Relaxed structures: Fm-3m ScAs(100) on F-43m InP(100)

5 cells of ScAs(100) on 4 of InP(100), with [031] along [01-1]; the film is strained by −3.8% and −3.8% in the plane and +1.7% along its normal. The learned potential PET-MAD placed the film on the substrate, for up to three pairs of terminations. DFT then relaxed up to 6 Å on each side of the interface, with the rest of the substrate held and the rest of the film rigid, and the same atoms of each slab alone.

The interface (25 As, 32 In, 32 P and 25 Sc atoms), relaxed in r2SCAN+rVV10:
114
Lattice="0 8.3241 0 -8.3241 0 0 0 0 50.4" pbc="T T F"
In -0.001 0.005 7.589
In -4.163 4.167 7.589
P -4.161 1.784 7.795
P 0.001 2.387 7.797
P -8.323 5.946 7.795
P -4.161 6.549 7.797
In -6.242 2.08 9.349
In -2.08 6.242 9.349
In -2.084 2.08 9.35
In -6.247 6.242 9.35
P -6.236 4.16 10.838
P -2.088 4.161 10.838
P -6.25 8.323 10.838
P -2.074 8.322 10.838
In -4.162 0 12.301
In 0 0 12.301
In -4.162 4.162 12.301
In 0 4.162 12.301
P -4.162 2.081 13.773
P 0 2.081 13.773
P -4.162 6.243 13.773
P 0 6.243 13.773
In -6.243 2.081 15.244
In -2.081 2.081 15.244
In -6.243 6.243 15.244
In -2.081 6.243 15.244
P -6.243 0 16.716
P -2.081 0 16.716
P -6.243 4.162 16.716
P -2.081 4.162 16.716
In -4.162 0 18.187
In 0 0 18.187
In -4.162 4.162 18.187
In 0 4.162 18.187
P -4.162 2.081 19.659
P 0 2.081 19.659
P -4.162 6.243 19.659
P 0 6.243 19.659
In -6.243 2.081 21.13
In -2.081 2.081 21.13
In -6.243 6.243 21.13
In -2.081 6.243 21.13
P -6.243 0 22.602
P -2.081 0 22.602
P -6.243 4.162 22.602
P -2.081 4.162 22.602
In -4.162 0 24.073
In 0 0 24.073
In -4.162 4.162 24.073
In 0 4.162 24.073
P -8.304 2.099 25.532
P -0.019 6.226 25.531
P -4.156 2.074 25.557
P -4.168 6.25 25.557
In -2.049 1.958 27.011
In -6.234 2.305 27.031
In -2.089 6.021 27.03
In -6.275 6.367 27.009
P -6.527 0.212 28.466
P -1.798 8.112 28.469
P -2.371 3.929 28.607
P -5.953 4.397 28.608
In 0 4.164 29.192
In -4.164 8.319 29.292
Sc -8.319 0.002 30.658
As -7.545 2.449 31.479
As -0.765 5.879 31.48
As -2.511 0.861 31.573
As -5.8 7.469 31.572
Sc -1.722 3.373 31.666
As -4.154 4.165 31.729
Sc -6.588 4.954 31.658
Sc -5.018 1.684 31.864
Sc -3.291 6.645 31.863
As -8.316 0.002 34.372
Sc -2.468 0.842 34.444
Sc -7.519 2.487 34.404
As -1.654 3.34 34.421
As -6.655 4.989 34.419
Sc -0.79 5.842 34.404
Sc -5.84 7.486 34.444
As -5.005 1.66 34.479
Sc -4.155 4.164 34.452
As -3.304 6.668 34.479
Sc -8.317 0.003 37.202
As -2.49 0.835 37.202
Sc -4.987 1.667 37.202
As -7.484 2.5 37.202
Sc -1.657 3.332 37.202
As -4.154 4.165 37.202
Sc -6.652 4.997 37.202
As -0.825 5.829 37.202
Sc -3.322 6.662 37.202
As -5.819 7.494 37.202
As -8.316 0.004 39.954
Sc -2.488 0.837 39.977
As -4.987 1.668 39.954
Sc -7.482 2.502 39.977
As -1.657 3.333 39.954
Sc -4.153 4.167 39.977
As -6.652 4.998 39.954
Sc -0.823 5.832 39.977
As -3.322 6.663 39.954
Sc -5.818 7.496 39.977
Sc -8.315 0.007 42.625
Sc -4.986 1.672 42.625
Sc -1.656 3.337 42.625
Sc -6.651 5.002 42.625
Sc -3.321 6.667 42.625
As -2.487 0.838 42.841
As -7.481 2.503 42.841
As -4.152 4.168 42.841
As -0.822 5.832 42.841
As -5.816 7.497 42.841

The strained slab of Fm-3m ScAs(100) alone (25 As and 25 Sc atoms), relaxed in r2SCAN+rVV10:
50
Lattice="0 8.3241 0 -8.3241 0 0 0 0 25.6" pbc="T T F"
As -2.487 0.836 7.161
As -7.482 2.501 7.161
As -4.152 4.165 7.161
As -0.823 5.83 7.161
As -5.817 7.495 7.161
Sc -8.314 0.003 7.373
Sc -4.984 1.668 7.373
Sc -1.655 3.333 7.373
Sc -6.649 4.997 7.373
Sc -3.32 6.662 7.373
Sc -2.488 0.834 10.008
Sc -7.482 2.499 10.008
Sc -4.153 4.164 10.008
Sc -0.823 5.829 10.008
Sc -5.818 7.494 10.008
As -8.315 0.002 10.055
As -4.985 1.667 10.055
As -1.655 3.332 10.055
As -6.65 4.997 10.055
As -3.32 6.661 10.055
Sc -8.315 0.001 12.799
As -2.489 0.833 12.799
Sc -4.986 1.665 12.799
As -7.483 2.498 12.799
Sc -1.656 3.33 12.799
As -4.153 4.163 12.799
Sc -6.651 4.995 12.799
As -0.824 5.827 12.799
Sc -3.321 6.66 12.799
As -5.818 7.492 12.799
As -8.315 0.002 15.551
Sc -2.487 0.835 15.573
As -4.986 1.667 15.551
Sc -7.481 2.5 15.573
As -1.656 3.331 15.551
Sc -4.152 4.165 15.573
As -6.65 4.996 15.551
Sc -0.822 5.83 15.573
As -3.321 6.661 15.551
Sc -5.816 7.495 15.573
Sc -8.314 0.005 18.221
Sc -4.984 1.67 18.221
Sc -1.655 3.335 18.221
Sc -6.649 5 18.221
Sc -3.32 6.665 18.221
As -2.486 0.836 18.438
As -7.48 2.501 18.438
As -4.15 4.166 18.438
As -0.821 5.83 18.438
As -5.815 7.495 18.438

The interface (25 As, 32 In, 32 P and 25 Sc atoms), relaxed in r2SCAN+rVV10:
114
Lattice="0 8.3241 0 -8.3241 0 0 0 0 50.4" pbc="T T F"
P -4.158 2.026 6.93
P -8.32 6.188 6.93
In -5.768 2.087 8.752
In -2.56 2.091 8.762
In -1.606 6.25 8.752
In -6.722 6.253 8.762
P -6.248 0.008 10.164
P -2.081 0.005 10.16
P -6.243 4.167 10.16
P -2.086 4.17 10.164
In -0.003 0.025 11.659
In -0.002 4.137 11.655
In -4.165 4.187 11.659
In -4.164 8.3 11.655
P -4.162 2.081 13.123
P 0 2.081 13.123
P -4.162 6.243 13.123
P 0 6.243 13.123
In -6.243 2.081 14.595
In -2.081 2.081 14.595
In -6.243 6.243 14.595
In -2.081 6.243 14.595
P -6.243 0 16.066
P -2.081 0 16.066
P -6.243 4.162 16.066
P -2.081 4.162 16.066
In -4.162 0 17.538
In 0 0 17.538
In -4.162 4.162 17.538
In 0 4.162 17.538
P -4.162 2.081 19.009
P 0 2.081 19.009
P -4.162 6.243 19.009
P 0 6.243 19.009
In -6.243 2.081 20.481
In -2.081 2.081 20.481
In -6.243 6.243 20.481
In -2.081 6.243 20.481
P -6.243 0 21.952
P -2.081 0 21.952
P -6.243 4.162 21.952
P -2.081 4.162 21.952
In -4.162 0 23.424
In 0 0 23.424
In -4.162 4.162 23.424
In 0 4.162 23.424
P -4.162 2.081 24.895
P 0 2.081 24.895
P -4.162 6.243 24.895
P 0 6.243 24.895
In -2.046 2.019 26.358
In -6.266 2.063 26.377
In -2.115 6.243 26.356
In -6.209 6.251 26.392
P -2.043 4.145 27.747
P -6.114 0.009 27.924
P -6.211 4.158 27.85
P -2.229 8.294 27.878
In -0.026 8.254 29.096
In 0 4.414 29.239
In -4.082 3.717 29.263
In -4.155 0.758 29.555
P -0.161 2.104 30.437
P -3.892 5.977 30.44
As -8.15 6.56 31.257
As -1.506 1.624 32.225
Sc -2.324 7.405 32.231
As -4.82 0.042 32.256
As -3.06 4.922 32.343
Sc -5.649 5.87 32.349
Sc -7.245 0.909 32.409
Sc -3.997 2.488 32.41
As -6.368 3.393 32.382
Sc -0.522 4.137 32.399
As -2.206 7.579 34.969
Sc -4.723 0.09 35.104
As -7.236 0.894 35.086
Sc -1.379 1.753 35.13
As -3.879 2.583 35.088
Sc -6.39 3.42 35.116
As -0.577 4.269 35.055
Sc -3.086 5.105 35.122
As -5.588 5.935 35.067
Sc -8.062 6.747 35.249
As -4.727 0.095 37.857
Sc -7.224 0.927 37.857
As -1.397 1.76 37.857
Sc -3.894 2.592 37.857
As -6.391 3.424 37.857
Sc -0.565 4.257 37.857
As -3.062 5.089 37.857
Sc -5.559 5.922 37.857
As -8.056 6.754 37.857
Sc -2.229 7.586 37.857
Sc -4.725 0.097 40.631
As -7.224 0.928 40.609
Sc -1.395 1.762 40.631
As -3.894 2.593 40.609
Sc -6.39 3.427 40.631
As -0.564 4.258 40.609
Sc -3.06 5.091 40.631
As -5.559 5.923 40.609
Sc -8.055 6.756 40.631
As -2.229 7.587 40.609
Sc -7.223 0.932 43.279
Sc -3.893 2.597 43.279
Sc -0.563 4.262 43.279
Sc -5.558 5.926 43.279
Sc -2.228 7.591 43.279
As -4.724 0.098 43.495
As -1.394 1.763 43.495
As -6.388 3.427 43.495
As -3.059 5.092 43.495
As -8.053 6.757 43.495
